Relaxed structures from a DFT study of atomic H adsorbed on Rh(211)

They can include metastable forms and reference structures, such as a clean host or a free molecule. Learned potentials proposed many of the starting structures, and made any amorphous part.

A slab (HRh72), relaxed in rev-vdW-DF2 with the first 36 atoms held:
73
Lattice="10.4379 0 0 -2.0876 10.227 0 0 0 22.5" pbc="T T F"
Rh 9.394 0.852 6
Rh 7.307 2.557 6
Rh 5.219 4.261 6
Rh 3.131 5.966 6
Rh 1.044 7.67 6
Rh -1.044 9.375 6
Rh 3.479 0 6.778
Rh 1.392 1.704 6.778
Rh -0.696 3.409 6.778
Rh 7.654 5.114 6.778
Rh 5.567 6.818 6.778
Rh 3.479 8.523 6.778
Rh 5.915 0.852 7.556
Rh 3.827 2.557 7.556
Rh 1.74 4.261 7.556
Rh -0.348 5.966 7.556
Rh 8.002 7.67 7.556
Rh 5.915 9.375 7.556
Rh 0 0 8.334
Rh 8.35 1.704 8.334
Rh 6.263 3.409 8.334
Rh 4.175 5.114 8.334
Rh 2.088 6.818 8.334
Rh 0 8.523 8.334
Rh 2.436 0.852 9.112
Rh 0.348 2.557 9.112
Rh 8.698 4.261 9.112
Rh 6.611 5.966 9.112
Rh 4.523 7.67 9.112
Rh 2.436 9.375 9.112
Rh 6.959 0 9.89
Rh 4.871 1.704 9.89
Rh 2.783 3.409 9.89
Rh 0.696 5.114 9.89
Rh -1.392 6.818 9.89
Rh 6.959 8.523 9.89
Rh 3.122 5.955 10.65
Rh 9.382 0.838 10.661
Rh 7.296 2.542 10.656
Rh 5.208 4.248 10.655
Rh 1.033 7.656 10.655
Rh -1.057 9.361 10.656
Rh 1.37 1.681 11.399
Rh 9.723 3.383 11.399
Rh 7.636 5.087 11.392
Rh 5.547 6.792 11.393
Rh 3.458 8.498 11.393
Rh 1.37 10.204 11.393
Rh 5.915 0.848 12.175
Rh 3.826 2.554 12.174
Rh 1.739 4.261 12.173
Rh -0.351 5.964 12.174
Rh 7.998 7.67 12.175
Rh 5.906 9.364 12.179
Rh 6.261 3.412 13.038
Rh 4.172 5.11 13.036
Rh 2.085 6.814 13.036
Rh 0.003 8.521 13.038
Rh 8.32 1.711 13.06
Rh -2.075 10.199 13.061
Rh 2.445 0.842 13.697
Rh 0.361 2.573 13.726
Rh 8.687 4.268 13.697
Rh 6.6 5.954 13.691
Rh 4.505 7.648 13.689
Rh 2.426 9.362 13.691
H 9.662 1.182 14.216
Rh 4.842 1.66 14.412
Rh 2.763 3.37 14.412
Rh 0.662 5.085 14.412
Rh 9.008 6.781 14.412
Rh 6.906 8.454 14.419
Rh 4.815 10.162 14.419

A slab (HRh72), relaxed in rev-vdW-DF2 with the first 36 atoms held:
73
Lattice="10.4379 0 0 -2.0876 10.227 0 0 0 22.5" pbc="T T F"
Rh 9.394 0.852 6
Rh 7.307 2.557 6
Rh 5.219 4.261 6
Rh 3.131 5.966 6
Rh 1.044 7.67 6
Rh -1.044 9.375 6
Rh 3.479 0 6.778
Rh 1.392 1.704 6.778
Rh -0.696 3.409 6.778
Rh 7.654 5.114 6.778
Rh 5.567 6.818 6.778
Rh 3.479 8.523 6.778
Rh 5.915 0.852 7.556
Rh 3.827 2.557 7.556
Rh 1.74 4.261 7.556
Rh -0.348 5.966 7.556
Rh 8.002 7.67 7.556
Rh 5.915 9.375 7.556
Rh 0 0 8.334
Rh 8.35 1.704 8.334
Rh 6.263 3.409 8.334
Rh 4.175 5.114 8.334
Rh 2.088 6.818 8.334
Rh 0 8.523 8.334
Rh 2.436 0.852 9.112
Rh 0.348 2.557 9.112
Rh 8.698 4.261 9.112
Rh 6.611 5.966 9.112
Rh 4.523 7.67 9.112
Rh 2.436 9.375 9.112
Rh 6.959 0 9.89
Rh 4.871 1.704 9.89
Rh 2.783 3.409 9.89
Rh 0.696 5.114 9.89
Rh -1.392 6.818 9.89
Rh 6.959 8.523 9.89
Rh 9.382 0.838 10.657
Rh 7.295 2.542 10.656
Rh 5.207 4.246 10.656
Rh 3.12 5.953 10.657
Rh 1.032 7.656 10.656
Rh -1.055 9.361 10.657
Rh 1.37 1.682 11.396
Rh 9.723 3.385 11.397
Rh 7.635 5.09 11.397
Rh 5.549 6.792 11.395
Rh 3.46 8.497 11.396
Rh 1.371 10.203 11.396
Rh 5.913 0.849 12.177
Rh 3.822 2.555 12.178
Rh 1.737 4.264 12.177
Rh -0.348 5.965 12.187
Rh 8.005 7.668 12.177
Rh 5.914 9.37 12.178
Rh 8.348 1.703 13.04
Rh 6.262 3.406 13.04
Rh 4.17 5.109 13.037
Rh 2.09 6.819 13.037
Rh 0 8.525 13.037
Rh 8.347 10.221 13.037
Rh 2.426 0.845 13.692
Rh 0.338 2.542 13.694
Rh 8.685 4.245 13.694
Rh 6.599 5.953 13.693
Rh 4.518 7.659 13.692
Rh 2.429 9.367 13.692
Rh 4.834 1.662 14.413
Rh 2.745 3.365 14.413
Rh 0.66 5.068 14.439
Rh 9.008 6.774 14.439
Rh 6.924 8.476 14.413
Rh 4.836 10.182 14.413
H -0.121 6.243 15.492

A slab (HRh72), relaxed in rev-vdW-DF2 with the first 36 atoms held:
73
Lattice="10.4379 0 0 -2.0876 10.227 0 0 0 22.5" pbc="T T F"
Rh 9.394 0.852 6
Rh 7.307 2.557 6
Rh 5.219 4.261 6
Rh 3.131 5.966 6
Rh 1.044 7.67 6
Rh -1.044 9.375 6
Rh 3.479 0 6.778
Rh 1.392 1.704 6.778
Rh -0.696 3.409 6.778
Rh 7.654 5.114 6.778
Rh 5.567 6.818 6.778
Rh 3.479 8.523 6.778
Rh 5.915 0.852 7.556
Rh 3.827 2.557 7.556
Rh 1.74 4.261 7.556
Rh -0.348 5.966 7.556
Rh 8.002 7.67 7.556
Rh 5.915 9.375 7.556
Rh 0 0 8.334
Rh 8.35 1.704 8.334
Rh 6.263 3.409 8.334
Rh 4.175 5.114 8.334
Rh 2.088 6.818 8.334
Rh 0 8.523 8.334
Rh 2.436 0.852 9.112
Rh 0.348 2.557 9.112
Rh 8.698 4.261 9.112
Rh 6.611 5.966 9.112
Rh 4.523 7.67 9.112
Rh 2.436 9.375 9.112
Rh 6.959 0 9.89
Rh 4.871 1.704 9.89
Rh 2.783 3.409 9.89
Rh 0.696 5.114 9.89
Rh -1.392 6.818 9.89
Rh 6.959 8.523 9.89
Rh 9.382 0.839 10.657
Rh 7.295 2.542 10.655
Rh 5.208 4.247 10.657
Rh 3.119 5.952 10.656
Rh 1.032 7.655 10.656
Rh -1.055 9.36 10.656
Rh 1.374 1.678 11.395
Rh 9.723 3.383 11.396
Rh 7.633 5.09 11.396
Rh 5.545 6.795 11.395
Rh 3.46 8.498 11.397
Rh 1.372 10.203 11.397
Rh 5.913 0.85 12.185
Rh 3.83 2.554 12.176
Rh 1.739 4.256 12.178
Rh -0.351 5.962 12.177
Rh 7.997 7.669 12.178
Rh 5.912 9.377 12.176
Rh 8.352 1.704 13.039
Rh 6.262 3.41 13.039
Rh 4.171 5.107 13.037
Rh 2.084 6.816 13.041
Rh -0.001 8.519 13.04
Rh 8.345 10.222 13.037
Rh 2.423 0.838 13.694
Rh 0.342 2.544 13.692
Rh 8.69 4.251 13.692
Rh 6.6 5.958 13.692
Rh 4.512 7.655 13.693
Rh 2.422 9.357 13.695
Rh 4.835 1.661 14.439
Rh 2.749 3.362 14.412
Rh 0.66 5.067 14.413
Rh 9.008 6.774 14.413
Rh 6.919 8.479 14.412
Rh 4.835 10.183 14.439
H 6.156 1.149 15.489

A slab (HRh72), relaxed in rev-vdW-DF2 with the first 36 atoms held:
73
Lattice="10.4379 0 0 -2.0876 10.227 0 0 0 22.5" pbc="T T F"
Rh 9.394 0.852 6
Rh 7.307 2.557 6
Rh 5.219 4.261 6
Rh 3.131 5.966 6
Rh 1.044 7.67 6
Rh -1.044 9.375 6
Rh 3.479 0 6.778
Rh 1.392 1.704 6.778
Rh -0.696 3.409 6.778
Rh 7.654 5.114 6.778
Rh 5.567 6.818 6.778
Rh 3.479 8.523 6.778
Rh 5.915 0.852 7.556
Rh 3.827 2.557 7.556
Rh 1.74 4.261 7.556
Rh -0.348 5.966 7.556
Rh 8.002 7.67 7.556
Rh 5.915 9.375 7.556
Rh 0 0 8.334
Rh 8.35 1.704 8.334
Rh 6.263 3.409 8.334
Rh 4.175 5.114 8.334
Rh 2.088 6.818 8.334
Rh 0 8.523 8.334
Rh 2.436 0.852 9.112
Rh 0.348 2.557 9.112
Rh 8.698 4.261 9.112
Rh 6.611 5.966 9.112
Rh 4.523 7.67 9.112
Rh 2.436 9.375 9.112
Rh 6.959 0 9.89
Rh 4.871 1.704 9.89
Rh 2.783 3.409 9.89
Rh 0.696 5.114 9.89
Rh -1.392 6.818 9.89
Rh 6.959 8.523 9.89
Rh 9.384 0.839 10.655
Rh 7.295 2.544 10.656
Rh 5.208 4.248 10.656
Rh 3.121 5.952 10.656
Rh 1.033 7.657 10.655
Rh -1.054 9.361 10.66
Rh 1.373 1.682 11.395
Rh 9.721 3.387 11.394
Rh 7.632 5.092 11.399
Rh 5.55 6.792 11.4
Rh 3.462 8.498 11.394
Rh 1.373 10.204 11.394
Rh 5.912 0.85 12.176
Rh 3.826 2.555 12.178
Rh 1.738 4.258 12.176
Rh -0.353 5.965 12.173
Rh 8.001 7.669 12.189
Rh 5.915 9.37 12.173
Rh 10.435 0 13.035
Rh 8.349 1.702 13.038
Rh 6.262 3.409 13.039
Rh 4.175 5.112 13.039
Rh 2.085 6.816 13.038
Rh 0.001 8.52 13.035
Rh 2.429 0.843 13.695
Rh 0.341 2.547 13.691
Rh 8.696 4.239 13.688
Rh 6.592 5.941 13.726
Rh 4.501 7.664 13.688
Rh 2.426 9.366 13.691
Rh 4.836 1.659 14.413
Rh 2.745 3.365 14.413
Rh 0.665 5.072 14.409
Rh 9.043 6.759 14.441
Rh 6.899 8.507 14.441
Rh 4.837 10.187 14.409
H 7.402 6.935 15.207

A slab (HRh72), relaxed in rev-vdW-DF2 with the first 36 atoms held:
73
Lattice="10.4379 0 0 -2.0876 10.227 0 0 0 22.5" pbc="T T F"
Rh 9.394 0.852 6
Rh 7.307 2.557 6
Rh 5.219 4.261 6
Rh 3.131 5.966 6
Rh 1.044 7.67 6
Rh -1.044 9.375 6
Rh 3.479 0 6.778
Rh 1.392 1.704 6.778
Rh -0.696 3.409 6.778
Rh 7.654 5.114 6.778
Rh 5.567 6.818 6.778
Rh 3.479 8.523 6.778
Rh 5.915 0.852 7.556
Rh 3.827 2.557 7.556
Rh 1.74 4.261 7.556
Rh -0.348 5.966 7.556
Rh 8.002 7.67 7.556
Rh 5.915 9.375 7.556
Rh 0 0 8.334
Rh 8.35 1.704 8.334
Rh 6.263 3.409 8.334
Rh 4.175 5.114 8.334
Rh 2.088 6.818 8.334
Rh 0 8.523 8.334
Rh 2.436 0.852 9.112
Rh 0.348 2.557 9.112
Rh 8.698 4.261 9.112
Rh 6.611 5.966 9.112
Rh 4.523 7.67 9.112
Rh 2.436 9.375 9.112
Rh 6.959 0 9.89
Rh 4.871 1.704 9.89
Rh 2.783 3.409 9.89
Rh 0.696 5.114 9.89
Rh -1.392 6.818 9.89
Rh 6.959 8.523 9.89
Rh 9.381 0.838 10.657
Rh 7.295 2.541 10.657
Rh 5.207 4.248 10.654
Rh 3.118 5.951 10.659
Rh 1.032 7.654 10.659
Rh -1.055 9.361 10.654
Rh 1.371 1.681 11.393
Rh 9.721 3.383 11.398
Rh 7.635 5.088 11.393
Rh 5.545 6.793 11.393
Rh 3.457 8.495 11.4
Rh 1.372 10.201 11.393
Rh 5.911 0.847 12.176
Rh 3.825 2.554 12.173
Rh 1.735 4.257 12.18
Rh -0.351 5.961 12.18
Rh 8 7.667 12.173
Rh 5.911 9.37 12.176
Rh 8.349 1.703 13.039
Rh 6.253 3.405 13.035
Rh 4.181 5.111 13.038
Rh -0.004 8.528 13.038
Rh 8.349 10.216 13.035
Rh 2.097 6.829 13.081
Rh 2.424 0.849 13.692
Rh 0.34 2.534 13.695
Rh 8.677 4.249 13.695
Rh 6.609 5.954 13.692
Rh 4.528 7.667 13.696
Rh 2.431 9.379 13.696
Rh 4.835 1.665 14.412
Rh 2.752 3.359 14.413
Rh 0.643 5.048 14.414
Rh 9.004 6.777 14.413
Rh 6.927 8.479 14.412
Rh 4.84 10.189 14.414
H 1.753 6.408 14.731
